Relaxed structures from a DFT study of a Si vacancy near the interface of pseudomorphic Si0.75Ge0.25 on Si(001)

They can include metastable forms and reference structures, such as a clean host or a free molecule. Learned potentials proposed many of the starting structures, and made any amorphous part.

A periodic cell (Ge30Si209, charge -1, net moment 1 μB), relaxed in r2SCAN:
239
Lattice="12.174 0 0 0 12.174 0 0 0 32.9198" pbc="T T T"
Si 7.92 0.593 0.684
Si 11.568 1.847 0.688
Si 3.043 3.026 0.707
Si 6.686 4.281 0.687
Ge 10.347 5.469 0.71
Si 1.833 6.678 0.705
Si 5.475 7.919 0.703
Ge 9.124 9.128 0.709
Ge 0.632 10.303 0.687
Si 4.275 11.559 0.712
Ge 0.02 0.022 2.088
Si 3.669 1.212 2.082
Ge 7.318 2.439 2.084
Si 10.976 3.629 2.105
Si 2.416 4.847 2.062
Si 6.116 6.106 2.058
Si 9.758 7.306 2.12
Si 1.239 8.477 2.109
Si 4.867 9.735 2.089
Si 8.48 10.974 2.089
Ge 4.258 5.497 3.444
Si 7.921 6.714 3.447
Si 1.873 0.609 3.471
Si 5.479 1.798 3.468
Si 9.171 3.031 3.482
Si 0.611 4.276 3.463
Si 11.588 7.897 3.481
Si 3.049 9.136 3.471
Si 6.68 10.354 3.469
Ge 10.314 11.569 3.503
Si 7.311 8.524 4.808
Si 10.985 9.714 4.84
Si 2.478 10.977 4.835
Si 6.1 0.006 4.853
Si 9.731 1.248 4.904
Ge 1.222 2.437 4.874
Ge 4.882 3.629 4.887
Ge 8.544 4.881 4.864
Si 0.017 6.081 4.863
Si 3.627 7.322 4.851
Si 7.899 0.649 6.243
Si 1.835 6.69 6.235
Ge 5.494 7.89 6.222
Ge 9.151 9.097 6.227
Ge 0.632 10.376 6.238
Si 4.272 11.621 6.218
Si 11.548 1.833 6.281
Si 3.04 3.056 6.293
Si 6.72 4.259 6.279
Si 10.395 5.474 6.264
Si 3.666 1.236 7.636
Si 7.316 2.449 7.646
Si 2.444 4.887 7.636
Si 6.099 6.06 7.647
Si 9.74 7.26 7.638
Si 1.225 8.508 7.599
Ge 4.899 9.793 7.619
Ge 8.563 10.999 7.649
Si 0.017 0.041 7.662
Si 10.977 3.661 7.652
Si 1.846 0.647 9.017
Si 5.481 1.868 9.004
Si 9.148 3.045 9.017
Si 0.63 4.282 9.02
Si 4.274 5.456 9.008
Si 7.926 6.659 9.001
Ge 11.574 7.928 9.023
Ge 3.021 9.153 9.021
Si 6.729 10.366 9.025
Si 10.405 11.608 9.066
Ge 6.124 0.038 10.397
Si 9.773 1.26 10.422
Si 1.272 2.478 10.39
Si 4.875 3.662 10.411
Si 8.519 4.854 10.382
Si 0.05 6.091 10.41
Ge 3.672 7.278 10.432
Ge 7.334 8.513 10.404
Si 10.977 9.777 10.435
Si 2.393 10.999 10.394
Si 7.965 0.649 11.794
Ge 11.63 1.882 11.829
Si 3.051 3.083 11.803
Si 6.712 4.269 11.765
Ge 10.353 5.527 11.774
Si 1.825 6.692 11.829
Si 5.514 7.88 11.817
Si 9.165 9.169 11.805
Si 0.628 10.359 11.798
Ge 4.233 11.574 11.793
Si 7.354 2.472 13.139
Si 3.629 1.252 13.163
Si 2.474 4.902 13.214
Si 6.122 6.067 13.171
Si 9.735 7.35 13.177
Si 1.252 8.541 13.167
Ge 4.859 9.692 13.225
Si 8.524 10.987 13.151
Si 0.025 12.165 13.18
Ge 11.047 3.777 13.316
Si 1.841 0.596 14.536
Ge 5.505 1.834 14.531
Si 7.93 6.712 14.531
Si 10.338 11.599 14.504
Si 9.125 3.11 14.557
Si 4.304 5.509 14.562
Ge 11.585 7.953 14.575
Si 3.027 9.021 14.634
Si 6.732 10.351 14.551
Si 0.743 4.462 14.747
Ge 9.723 1.245 15.913
Ge 1.267 2.459 15.944
Si 4.899 3.678 15.92
Si 8.559 4.919 15.922
Si 7.301 8.514 15.901
Si 10.909 9.815 15.89
Si 2.422 10.924 15.894
Si 6.085 12.143 15.918
Si 3.544 7.165 16.043
Ge 0.239 6.398 16.321
Si 5.456 7.865 17.222
Si 0.576 10.327 17.241
Si 7.881 0.589 17.293
Si 11.573 1.833 17.306
Si 3.114 3.068 17.33
Si 6.729 4.276 17.276
Si 10.376 5.508 17.32
Si 9.119 9.121 17.264
Si 4.248 11.526 17.257
Si 1.056 8.275 18.327
Si 2.45 5.012 18.462
Si 3.67 1.187 18.622
Si 7.306 2.432 18.633
Si 6.071 6.078 18.634
Si 4.835 9.673 18.59
Si 8.489 10.928 18.633
Si 12.162 12.15 18.629
Si 10.97 3.662 18.656
Si 9.677 7.295 18.66
Si 2.931 8.957 19.791
Si 0.691 4.279 19.909
Si 4.225 5.427 19.942
Si 11.548 7.878 19.942
Si 1.827 0.576 19.968
Si 5.482 1.798 19.991
Si 9.136 3.026 19.993
Si 7.87 6.677 20.009
Si 6.652 10.305 19.976
Si 10.329 11.539 19.982
Si 2.395 10.838 21.231
Si 9.73 1.192 21.347
Si 1.22 2.43 21.304
Si 4.861 3.631 21.331
Si 0.001 6.053 21.307
Si 3.623 7.26 21.288
Si 10.95 9.705 21.321
Si 6.076 12.136 21.338
Si 8.511 4.847 21.351
Si 7.274 8.502 21.357
Si 4.218 11.491 22.639
Si 7.903 0.573 22.703
Si 11.573 1.808 22.682
Si 3.035 3.014 22.686
Si 6.683 4.23 22.701
Si 10.354 5.452 22.687
Si 1.814 6.668 22.68
Si 5.435 7.887 22.683
Si 9.123 9.1 22.693
Si 0.603 10.31 22.674
Si 3.63 1.162 24.019
Si 2.425 4.843 24.049
Si 6.067 6.063 24.049
Si 4.85 9.71 24.05
Si 0.002 12.147 24.04
Si 7.296 2.403 24.06
Si 10.953 3.626 24.054
Si 9.736 7.274 24.053
Si 1.21 8.492 24.05
Si 8.522 10.926 24.062
Si 1.819 0.582 25.413
Si 5.458 1.781 25.398
Si 9.126 3.015 25.418
Si 0.603 4.239 25.419
Si 4.248 5.451 25.416
Si 7.902 6.67 25.409
Si 11.559 7.891 25.419
Si 3.03 9.108 25.419
Si 6.684 10.319 25.412
Si 10.352 11.542 25.416
Si 9.741 1.194 26.785
Si 1.216 2.413 26.78
Si 4.858 3.616 26.767
Si 8.512 4.844 26.777
Si 12.168 6.066 26.785
Si 3.645 7.281 26.779
Si 7.3 8.496 26.777
Si 10.956 9.718 26.785
Si 2.43 10.936 26.783
Si 6.08 12.146 26.778
Si 7.907 0.587 28.142
Si 3.042 3.023 28.146
Si 6.684 4.23 28.137
Si 10.338 5.456 28.144
Si 1.822 6.679 28.148
Si 5.474 7.889 28.14
Si 9.126 9.114 28.145
Si 0.608 10.331 28.149
Si 4.256 11.546 28.149
Si 11.567 1.81 28.15
Si 3.654 1.203 29.516
Si 7.3 2.413 29.511
Si 10.956 3.637 29.518
Si 2.437 4.855 29.509
Si 6.077 6.061 29.503
Si 9.732 7.285 29.506
Si 1.221 8.508 29.514
Si 4.872 9.717 29.505
Si 8.52 10.942 29.512
Si 0.006 12.16 29.513
Si 1.83 0.596 30.882
Si 5.477 1.814 30.888
Si 9.125 3.026 30.877
Si 0.616 4.252 30.878
Si 4.256 5.466 30.884
Si 7.901 6.68 30.866
Si 11.562 7.895 30.865
Si 3.054 9.112 30.877
Si 6.692 10.336 30.874
Si 10.351 11.56 30.872
Si 1.224 2.427 32.246
Si 8.499 4.855 32.228
Si 0.022 6.087 32.237
Si 7.279 8.503 32.231
Si 10.956 9.725 32.213
Si 2.478 10.95 32.234
Si 9.746 1.208 32.25
Si 4.863 3.643 32.255
Si 3.654 7.293 32.258
Si 6.091 12.16 32.25

A periodic cell (Ge30Si209, charge -1, net moment 1 μB), relaxed in r2SCAN:
239
Lattice="12.174 0 0 0 12.174 0 0 0 32.9198" pbc="T T T"
Si 7.921 0.601 0.684
Si 11.57 1.856 0.689
Si 3.046 3.034 0.707
Si 6.688 4.289 0.686
Ge 10.35 5.477 0.712
Si 1.838 6.687 0.706
Si 5.479 7.929 0.701
Ge 9.129 9.137 0.71
Ge 0.637 10.312 0.687
Si 4.278 11.568 0.71
Ge 0.016 0.025 2.089
Si 3.664 1.215 2.082
Ge 7.313 2.443 2.084
Si 10.972 3.632 2.107
Si 2.412 4.851 2.063
Si 6.111 6.11 2.057
Si 9.753 7.309 2.122
Si 1.234 8.48 2.11
Si 4.862 9.739 2.088
Si 8.476 10.977 2.09
Ge 4.254 5.493 3.445
Si 7.915 6.707 3.446
Si 1.868 0.606 3.472
Si 5.474 1.794 3.468
Si 9.165 3.026 3.484
Si 0.607 4.272 3.466
Si 11.584 7.891 3.482
Si 3.044 9.131 3.472
Si 6.674 10.347 3.47
Ge 10.309 11.564 3.503
Si 7.294 8.509 4.807
Si 10.971 9.704 4.84
Si 2.466 10.967 4.834
Si 9.719 1.238 4.904
Ge 1.211 2.428 4.878
Ge 4.871 3.62 4.889
Ge 8.532 4.872 4.867
Si 0.004 6.071 4.868
Si 3.613 7.312 4.853
Si 6.088 12.171 4.851
Si 7.887 0.631 6.241
Si 1.823 6.672 6.24
Ge 5.478 7.869 6.227
Ge 9.134 9.073 6.222
Ge 0.619 10.357 6.236
Si 4.261 11.603 6.216
Si 11.535 1.817 6.282
Si 3.031 3.038 6.298
Si 6.707 4.242 6.283
Si 10.381 5.457 6.269
Si 3.652 1.211 7.639
Si 7.301 2.426 7.646
Si 2.425 4.863 7.644
Si 9.716 7.239 7.641
Si 1.205 8.487 7.6
Ge 4.878 9.773 7.621
Ge 8.534 10.967 7.64
Si 12.17 0.017 7.658
Si 10.957 3.639 7.658
Si 6.072 6.034 7.656
Si 1.827 0.613 9.011
Si 5.47 1.835 9.008
Si 9.128 3.015 9.022
Si 0.612 4.249 9.027
Si 4.25 5.417 9.025
Si 7.897 6.636 9.004
Ge 11.552 7.901 9.024
Ge 3 9.127 9.022
Si 6.705 10.34 9.03
Si 10.376 11.564 9.048
Ge 6.105 0.007 10.412
Si 9.737 1.199 10.403
Si 1.247 2.431 10.391
Si 4.845 3.607 10.428
Si 8.483 4.826 10.38
Si 0.022 6.06 10.409
Ge 3.646 7.25 10.435
Ge 7.302 8.489 10.413
Si 10.949 9.747 10.435
Si 2.365 10.968 10.397
Si 7.95 0.607 11.812
Ge 11.595 1.783 11.795
Si 3.022 3 11.824
Si 6.678 4.235 11.774
Ge 10.318 5.491 11.763
Si 1.8 6.654 11.826
Si 5.477 7.859 11.83
Si 9.136 9.14 11.808
Si 0.601 10.317 11.802
Ge 4.2 11.555 11.796
Si 7.312 2.431 13.147
Si 3.565 1.166 13.236
Ge 10.969 3.659 13.223
Si 2.441 4.84 13.183
Si 6.084 6.04 13.177
Si 9.708 7.319 13.173
Si 1.225 8.501 13.169
Ge 4.833 9.693 13.226
Si 8.521 10.949 13.183
Si 0.004 12.103 13.209
Ge 5.463 1.799 14.546
Si 7.9 6.686 14.532
Si 9.087 3.061 14.553
Si 0.656 4.273 14.588
Si 4.257 5.459 14.554
Ge 11.553 7.918 14.569
Si 2.987 9.062 14.629
Si 6.701 10.345 14.556
Si 10.346 11.533 14.557
Si 1.782 0.451 14.655
Ge 9.7 1.208 15.926
Ge 1.227 2.391 15.941
Si 4.877 3.659 15.928
Si 8.529 4.886 15.918
Si 7.272 8.506 15.888
Si 6.041 12.12 15.944
Ge 0.117 6.114 16.043
Si 3.623 7.242 15.966
Si 10.925 9.748 15.98
Si 2.301 10.761 16.123
Si 9.064 9.127 17.25
Si 7.85 0.583 17.308
Si 11.547 1.81 17.323
Si 3.086 3.036 17.306
Si 6.707 4.272 17.277
Si 10.352 5.485 17.29
Si 5.471 7.904 17.259
Si 4.212 11.495 17.308
Si 1.898 6.886 17.525
Si 0.425 10.072 17.616
Si 3.654 1.189 18.644
Si 7.298 2.442 18.642
Si 2.485 4.893 18.618
Si 6.119 6.102 18.633
Si 9.785 7.359 18.61
Si 10.966 3.664 18.655
Si 4.839 9.685 18.668
Si 8.498 10.946 18.651
Si 12.141 12.141 18.672
Si 11.747 8.235 19.633
Si 2.917 8.993 19.839
Si 1.817 0.597 19.999
Si 5.478 1.82 20.001
Si 9.127 3.07 19.997
Si 0.646 4.313 19.97
Si 4.299 5.479 20.005
Si 7.955 6.735 19.982
Si 6.674 10.337 20.001
Si 10.302 11.62 20.025
Si 0.086 6.295 21.14
Si 1.229 2.463 21.335
Si 8.551 4.914 21.34
Si 3.688 7.338 21.319
Si 10.985 9.77 21.287
Si 2.447 10.875 21.265
Si 9.719 1.265 21.375
Si 4.899 3.657 21.357
Si 7.325 8.535 21.357
Si 6.089 12.171 21.357
Si 10.435 5.589 22.588
Si 7.907 0.625 22.723
Si 11.58 1.86 22.7
Si 3.057 3.06 22.703
Si 6.728 4.282 22.709
Si 1.849 6.737 22.654
Si 5.498 7.923 22.705
Si 9.17 9.146 22.679
Si 0.626 10.371 22.671
Si 4.24 11.551 22.673
Si 0.019 0.02 24.048
Si 3.66 1.218 24.047
Si 10.996 3.734 24.002
Si 2.437 4.903 24.035
Si 9.773 7.327 24.04
Si 1.232 8.546 24.041
Si 7.319 2.458 24.075
Si 6.106 6.103 24.067
Si 4.883 9.753 24.056
Si 8.551 10.968 24.055
Si 1.838 0.627 25.42
Si 5.482 1.839 25.419
Si 9.169 3.091 25.39
Si 0.626 4.291 25.412
Si 4.265 5.498 25.41
Si 7.944 6.709 25.411
Si 11.589 7.935 25.416
Si 3.054 9.148 25.415
Si 6.715 10.36 25.414
Si 10.372 11.586 25.419
Si 6.103 0.014 26.779
Si 9.766 1.254 26.766
Si 1.228 2.458 26.777
Si 4.871 3.668 26.776
Si 8.54 4.886 26.782
Si 0.014 6.108 26.785
Si 3.662 7.321 26.779
Si 7.326 8.534 26.776
Si 10.975 9.757 26.784
Si 2.449 10.973 26.781
Si 7.932 0.634 28.132
Si 11.583 1.847 28.148
Si 3.053 3.06 28.147
Si 6.703 4.271 28.138
Si 10.362 5.49 28.149
Si 1.841 6.712 28.149
Si 5.495 7.921 28.136
Si 9.147 9.147 28.146
Si 0.626 10.362 28.148
Si 4.275 11.578 28.146
Si 0.016 0.015 29.51
Si 3.663 1.232 29.512
Si 7.309 2.446 29.509
Si 10.968 3.666 29.522
Si 2.446 4.884 29.513
Si 6.09 6.094 29.506
Si 9.745 7.314 29.509
Si 1.233 8.536 29.514
Si 4.886 9.745 29.501
Si 8.536 10.979 29.505
Si 1.839 0.618 30.88
Si 5.485 1.836 30.884
Si 9.133 3.049 30.877
Si 0.626 4.272 30.882
Si 4.268 5.488 30.884
Si 7.913 6.704 30.869
Si 11.575 7.917 30.867
Si 3.067 9.133 30.875
Si 6.705 10.362 30.868
Si 10.363 11.583 30.871
Si 6.094 0.003 32.247
Si 1.228 2.442 32.248
Si 8.502 4.873 32.23
Si 0.026 6.103 32.24
Si 7.285 8.524 32.23
Si 10.96 9.742 32.213
Si 2.481 10.966 32.232
Si 9.748 1.225 32.25
Si 4.865 3.659 32.254
Si 3.659 7.31 32.258

A periodic cell (Ge30Si209, charge -4), relaxed in r2SCAN:
239
Lattice="12.174 0 0 0 12.174 0 0 0 32.9198" pbc="T T T"
Si 7.91 0.595 0.684
Si 11.556 1.853 0.688
Si 3.031 3.03 0.708
Si 6.672 4.284 0.686
Ge 10.335 5.471 0.709
Si 1.82 6.682 0.706
Si 5.464 7.923 0.706
Ge 9.112 9.129 0.709
Ge 0.62 10.304 0.687
Si 4.263 11.563 0.715
Ge 0.015 0.027 2.09
Si 3.662 1.217 2.084
Ge 7.313 2.444 2.084
Si 10.97 3.633 2.107
Si 2.407 4.851 2.063
Si 6.108 6.108 2.058
Si 9.75 7.309 2.124
Si 1.231 8.479 2.113
Si 4.859 9.739 2.092
Si 8.473 10.977 2.091
Ge 4.252 5.498 3.445
Si 7.914 6.713 3.446
Si 1.87 0.612 3.474
Si 5.475 1.8 3.468
Si 9.169 3.032 3.484
Si 0.606 4.278 3.465
Si 11.582 7.895 3.484
Si 3.044 9.138 3.475
Si 6.676 10.355 3.471
Ge 10.31 11.57 3.505
Si 7.311 8.524 4.805
Si 10.986 9.714 4.84
Si 2.481 10.979 4.838
Si 6.101 0.009 4.853
Si 9.734 1.249 4.905
Ge 1.224 2.439 4.879
Ge 4.883 3.631 4.891
Ge 8.543 4.883 4.866
Si 0.015 6.081 4.866
Si 3.624 7.324 4.854
Si 7.905 0.648 6.242
Si 1.835 6.688 6.24
Ge 5.497 7.892 6.225
Ge 9.152 9.091 6.225
Ge 0.636 10.373 6.24
Si 4.278 11.622 6.223
Si 11.551 1.833 6.287
Si 3.047 3.053 6.303
Si 6.722 4.26 6.286
Si 10.396 5.472 6.269
Si 3.681 1.234 7.645
Si 7.327 2.45 7.645
Si 2.451 4.886 7.642
Si 6.105 6.064 7.65
Si 9.744 7.259 7.642
Si 1.232 8.506 7.604
Ge 4.911 9.796 7.628
Ge 8.567 10.992 7.646
Si 0.024 0.037 7.666
Si 10.981 3.66 7.658
Si 1.859 0.639 9.018
Si 5.505 1.862 9.011
Si 9.153 3.045 9.024
Si 0.638 4.277 9.023
Si 4.285 5.457 9.01
Si 7.932 6.664 9.005
Ge 11.58 7.926 9.027
Ge 3.031 9.153 9.025
Si 6.744 10.366 9.037
Si 10.409 11.596 9.061
Ge 6.161 0.041 10.419
Si 9.773 1.241 10.412
Si 1.281 2.466 10.387
Si 4.897 3.662 10.408
Si 8.526 4.862 10.386
Si 0.059 6.089 10.412
Ge 3.689 7.28 10.439
Ge 7.354 8.516 10.42
Si 10.988 9.775 10.442
Si 2.413 10.998 10.406
Si 8.004 0.638 11.838
Ge 11.629 1.837 11.803
Si 3.073 3.074 11.785
Si 6.725 4.272 11.777
Ge 10.362 5.532 11.778
Si 1.839 6.693 11.828
Si 5.531 7.887 11.83
Si 9.185 9.172 11.827
Si 0.644 10.355 11.804
Ge 4.26 11.587 11.8
Si 3.646 1.261 13.17
Si 7.365 2.477 13.158
Si 2.48 4.882 13.184
Si 6.138 6.073 13.187
Si 9.765 7.358 13.202
Si 1.28 8.543 13.171
Ge 4.917 9.719 13.228
Si 8.6 10.98 13.215
Si 0.043 12.153 13.194
Ge 11.019 3.715 13.255
Si 1.86 0.593 14.533
Ge 5.515 1.844 14.547
Si 4.301 5.49 14.546
Si 9.134 3.1 14.576
Si 0.71 4.348 14.629
Si 7.955 6.717 14.555
Ge 11.618 7.979 14.599
Si 3.056 9.123 14.606
Si 6.785 10.364 14.586
Si 10.437 11.541 14.604
Ge 9.747 1.233 15.932
Ge 1.256 2.435 15.936
Si 4.905 3.693 15.943
Si 3.707 7.29 15.942
Si 7.391 8.534 15.941
Si 2.434 10.974 15.934
Si 6.109 12.161 15.942
Si 8.575 4.922 15.952
Ge 0.168 6.195 16.103
Si 11.111 9.795 16.072
Si 7.9 0.596 17.316
Si 11.574 1.847 17.33
Si 3.101 3.05 17.316
Si 6.735 4.298 17.298
Si 10.397 5.529 17.344
Si 5.532 7.949 17.266
Si 9.215 9.142 17.316
Si 4.276 11.534 17.27
Si 0.82 10.271 17.505
Si 2.034 6.913 17.559
Si 3.644 1.184 18.639
Si 7.301 2.441 18.648
Si 4.589 9.629 18.624
Si 12.162 12.167 18.633
Si 10.972 3.675 18.674
Si 2.491 4.881 18.655
Si 6.127 6.123 18.653
Si 9.914 7.377 18.723
Si 8.449 10.92 18.664
Si 2.173 8.819 19.342
Si 6.525 10.277 19.935
Si 1.792 0.598 20.01
Si 5.464 1.807 19.998
Si 9.129 3.043 20.009
Si 0.634 4.295 20.016
Si 4.29 5.484 20.032
Si 7.987 6.732 19.995
Si 11.863 8.02 20.018
Si 10.315 11.536 19.998
Si 3.449 7.385 21.145
Si 2.293 10.758 21.131
Si 7.227 8.514 21.337
Si 6.025 12.116 21.325
Si 9.708 1.193 21.352
Si 1.2 2.438 21.351
Si 4.862 3.634 21.358
Si 8.505 4.874 21.357
Si 12.153 6.113 21.373
Si 10.92 9.707 21.366
Si 5.321 7.9 22.586
Si 4.125 11.463 22.57
Si 7.86 0.576 22.69
Si 11.539 1.818 22.708
Si 3.022 3.032 22.713
Si 6.674 4.252 22.712
Si 10.328 5.471 22.713
Si 1.825 6.671 22.701
Si 9.064 9.124 22.694
Si 0.57 10.357 22.695
Si 3.601 1.141 23.995
Si 6.007 6.105 24.008
Si 1.184 8.511 24.042
Si 4.808 9.715 24.004
Si 7.271 2.41 24.057
Si 10.925 3.64 24.072
Si 2.41 4.856 24.076
Si 9.692 7.3 24.058
Si 8.481 10.944 24.068
Si 12.144 12.166 24.072
Si 1.799 0.6 25.42
Si 5.425 1.78 25.384
Si 9.096 3.021 25.425
Si 0.581 4.249 25.432
Si 4.234 5.464 25.423
Si 7.849 6.69 25.392
Si 11.532 7.908 25.412
Si 3.007 9.119 25.407
Si 6.634 10.329 25.393
Si 10.313 11.558 25.427
Si 9.709 1.204 26.796
Si 1.195 2.425 26.79
Si 4.839 3.62 26.762
Si 8.474 4.861 26.765
Si 12.139 6.082 26.782
Si 3.621 7.297 26.777
Si 7.263 8.513 26.767
Si 10.928 9.73 26.784
Si 2.409 10.945 26.78
Si 6.048 12.153 26.772
Si 7.876 0.592 28.143
Si 3.024 3.037 28.149
Si 6.66 4.235 28.136
Si 10.308 5.465 28.135
Si 1.799 6.692 28.144
Si 5.449 7.9 28.141
Si 9.095 9.122 28.137
Si 0.585 10.34 28.146
Si 11.543 1.817 28.153
Si 4.231 11.556 28.15
Si 3.634 1.213 29.517
Si 7.277 2.419 29.512
Si 10.933 3.648 29.515
Si 2.417 4.868 29.509
Si 6.055 6.068 29.501
Si 9.707 7.293 29.501
Si 1.2 8.518 29.513
Si 4.851 9.727 29.507
Si 8.497 10.948 29.512
Si 12.16 12.167 29.515
Si 1.812 0.604 30.883
Si 5.458 1.821 30.89
Si 9.106 3.031 30.876
Si 0.597 4.259 30.875
Si 4.238 5.474 30.886
Si 7.881 6.685 30.865
Si 11.541 7.9 30.861
Si 3.035 9.119 30.879
Si 6.673 10.341 30.877
Si 10.332 11.564 30.872
Si 9.733 1.213 32.248
Si 1.209 2.436 32.245
Si 8.483 4.86 32.226
Si 0.008 6.093 32.233
Si 7.264 8.507 32.23
Si 10.941 9.728 32.208
Si 2.464 10.957 32.234
Si 4.847 3.649 32.256
Si 3.64 7.3 32.261
Si 6.077 12.166 32.252

A periodic cell (Ge30Si209, charge -4), relaxed in r2SCAN:
239
Lattice="12.174 0 0 0 12.174 0 0 0 32.9198" pbc="T T T"
Si 7.919 0.593 0.684
Si 11.566 1.851 0.689
Si 3.042 3.027 0.707
Si 6.682 4.281 0.685
Ge 10.345 5.471 0.712
Si 1.83 6.679 0.707
Si 5.472 7.92 0.704
Ge 9.121 9.13 0.71
Ge 0.63 10.303 0.689
Si 4.271 11.56 0.714
Ge 0.011 0.024 2.091
Si 3.658 1.213 2.083
Ge 7.311 2.44 2.084
Si 10.969 3.631 2.108
Si 2.406 4.846 2.062
Si 6.107 6.105 2.057
Si 9.749 7.309 2.126
Si 1.229 8.476 2.114
Si 4.855 9.735 2.092
Si 8.471 10.976 2.092
Ge 4.245 5.505 3.443
Si 7.907 6.719 3.446
Si 1.86 0.62 3.474
Si 5.466 1.805 3.467
Si 9.162 3.038 3.484
Si 0.6 4.285 3.466
Si 11.576 7.903 3.487
Si 3.035 9.145 3.476
Si 6.668 10.36 3.47
Ge 10.301 11.577 3.508
Si 7.294 8.528 4.805
Si 10.969 9.721 4.844
Si 2.459 10.986 4.838
Si 6.081 0.014 4.852
Si 9.713 1.256 4.907
Ge 1.201 2.446 4.881
Ge 4.863 3.635 4.887
Ge 8.526 4.888 4.865
Si 12.172 6.086 4.868
Si 3.606 7.328 4.852
Si 7.878 0.66 6.242
Si 1.814 6.704 6.241
Ge 5.472 7.903 6.222
Ge 9.13 9.103 6.227
Ge 0.612 10.393 6.246
Si 4.25 11.639 6.219
Si 11.522 1.851 6.293
Si 3.021 3.07 6.3
Si 6.697 4.272 6.28
Si 10.373 5.486 6.271
Si 3.644 1.252 7.643
Si 7.29 2.462 7.642
Si 2.418 4.899 7.642
Si 6.07 6.072 7.645
Si 9.713 7.269 7.645
Si 1.2 8.521 7.604
Ge 4.869 9.808 7.618
Ge 8.533 11.005 7.646
Si 12.165 0.058 7.673
Si 10.942 3.677 7.667
Si 1.823 0.671 9.025
Si 5.46 1.893 9.008
Si 9.103 3.066 9.029
Si 0.602 4.3 9.026
Si 4.248 5.476 9.011
Si 7.892 6.673 8.999
Ge 11.546 7.947 9.03
Ge 2.994 9.174 9.027
Si 6.696 10.383 9.023
Si 10.368 11.62 9.064
Ge 6.104 0.061 10.395
Si 9.727 1.266 10.416
Si 1.244 2.5 10.403
Si 4.844 3.685 10.42
Si 8.453 4.875 10.399
Si 0.014 6.107 10.416
Ge 3.64 7.295 10.439
Ge 7.297 8.528 10.397
Si 10.945 9.798 10.441
Si 2.367 11.021 10.403
Si 7.931 0.668 11.813
Ge 11.586 1.873 11.81
Si 3.024 3.125 11.819
Si 6.643 4.312 11.815
Ge 10.303 5.535 11.761
Si 1.791 6.716 11.834
Si 5.483 7.903 11.822
Si 9.12 9.19 11.796
Si 0.601 10.38 11.805
Ge 4.212 11.62 11.791
Si 9.678 7.364 13.149
Si 0.006 0.011 13.193
Si 3.598 1.29 13.172
Si 7.298 2.491 13.158
Si 2.419 4.935 13.237
Si 6.015 6.115 13.245
Si 1.222 8.562 13.171
Ge 4.866 9.743 13.199
Si 8.519 11.005 13.168
Ge 10.976 3.751 13.271
Si 7.891 6.722 14.537
Ge 11.527 7.933 14.533
Si 10.348 11.574 14.532
Si 1.82 0.644 14.551
Ge 5.447 1.89 14.568
Si 9.082 3.098 14.558
Si 3.026 9.143 14.583
Si 6.724 10.384 14.563
Si 0.637 4.428 14.679
Si 4.158 5.626 14.682
Si 6.067 0.008 15.934
Ge 9.721 1.236 15.916
Si 8.495 4.902 15.92
Si 7.324 8.542 15.911
Si 10.976 9.786 15.915
Si 2.405 10.983 15.898
Ge 1.222 2.496 15.953
Si 4.814 3.754 15.962
Ge 0.133 6.298 16.189
Si 3.454 7.441 16.151
Si 5.478 7.955 17.244
Si 7.885 0.59 17.303
Si 11.586 1.754 17.324
Si 6.678 4.295 17.286
Si 10.335 5.444 17.271
Si 9.167 9.104 17.267
Si 0.713 10.075 17.261
Si 4.229 11.592 17.274
Si 3.008 3.232 17.37
Si 1.559 7.67 18.043
Si 3.632 1.288 18.622
Si 7.298 2.44 18.633
Si 10.973 3.615 18.647
Si 6.063 6.117 18.64
Si 9.758 7.258 18.645
Si 4.878 9.749 18.637
Si 8.539 10.921 18.631
Si 0.062 12.003 18.576
Si 2.337 5.168 18.674
Si 11.769 7.766 19.774
Si 2.997 8.908 19.779
Si 1.839 0.531 19.959
Si 5.481 1.804 19.992
Si 9.145 3.003 19.992
Si 0.64 4.218 20.003
Si 4.255 5.447 20.01
Si 7.916 6.676 19.986
Si 6.714 10.322 19.989
Si 10.401 11.487 19.962
Si 11.058 9.592 21.214
Si 2.444 10.791 21.206
Si 9.766 1.15 21.324
Si 1.226 2.36 21.326
Si 8.53 4.838 21.345
Si 12.168 6.04 21.335
Si 3.69 7.284 21.344
Si 6.101 12.14 21.339
Si 4.885 3.622 21.352
Si 7.322 8.491 21.352
Si 9.208 9.07 22.639
Si 0.637 10.277 22.638
Si 4.245 11.471 22.63
Si 7.938 0.56 22.694
Si 11.58 1.773 22.697
Si 3.049 2.989 22.69
Si 6.712 4.218 22.711
Si 10.36 5.438 22.707
Si 1.843 6.653 22.678
Si 5.502 7.879 22.717
Si 3.656 1.138 24.017
Si 2.445 4.826 24.047
Si 1.236 8.476 24.043
Si 8.569 10.893 24.027
Si 0.022 12.103 24.026
Si 7.329 2.385 24.06
Si 10.968 3.604 24.059
Si 6.106 6.047 24.07
Si 9.754 7.266 24.059
Si 4.888 9.705 24.058
Si 1.837 0.559 25.401
Si 5.485 1.765 25.394
Si 9.148 2.999 25.429
Si 0.623 4.223 25.418
Si 4.27 5.434 25.416
Si 7.932 6.661 25.428
Si 11.585 7.878 25.417
Si 3.057 9.094 25.414
Si 6.729 10.308 25.402
Si 10.374 11.519 25.409
Si 9.761 1.171 26.782
Si 1.232 2.391 26.772
Si 4.88 3.599 26.765
Si 8.536 4.829 26.786
Si 0.012 6.051 26.783
Si 3.662 7.267 26.777
Si 7.318 8.488 26.784
Si 10.972 9.701 26.784
Si 2.449 10.92 26.78
Si 6.11 12.131 26.773
Si 7.927 0.577 28.144
Si 11.583 1.797 28.146
Si 3.057 3.009 28.14
Si 6.7 4.221 28.139
Si 10.359 5.445 28.149
Si 1.838 6.669 28.146
Si 5.487 7.881 28.141
Si 9.142 9.104 28.149
Si 0.623 10.321 28.147
Si 4.277 11.535 28.141
Si 3.666 1.19 29.511
Si 7.312 2.402 29.512
Si 10.969 3.623 29.519
Si 2.447 4.841 29.506
Si 6.086 6.051 29.505
Si 9.742 7.273 29.51
Si 1.229 8.497 29.514
Si 4.88 9.708 29.506
Si 8.531 10.932 29.517
Si 0.017 12.149 29.514
Si 1.84 0.591 30.881
Si 5.484 1.809 30.886
Si 9.133 3.023 30.879
Si 0.625 4.245 30.878
Si 4.263 5.46 30.884
Si 7.907 6.676 30.869
Si 11.57 7.89 30.867
Si 3.059 9.108 30.878
Si 6.698 10.331 30.876
Si 10.359 11.557 30.875
Si 1.227 2.421 32.246
Si 8.499 4.85 32.228
Si 0.025 6.079 32.236
Si 7.279 8.497 32.232
Si 10.958 9.719 32.211
Si 2.479 10.945 32.234
Si 9.748 1.204 32.251
Si 4.863 3.636 32.254
Si 3.654 7.287 32.258
Si 6.091 12.155 32.25
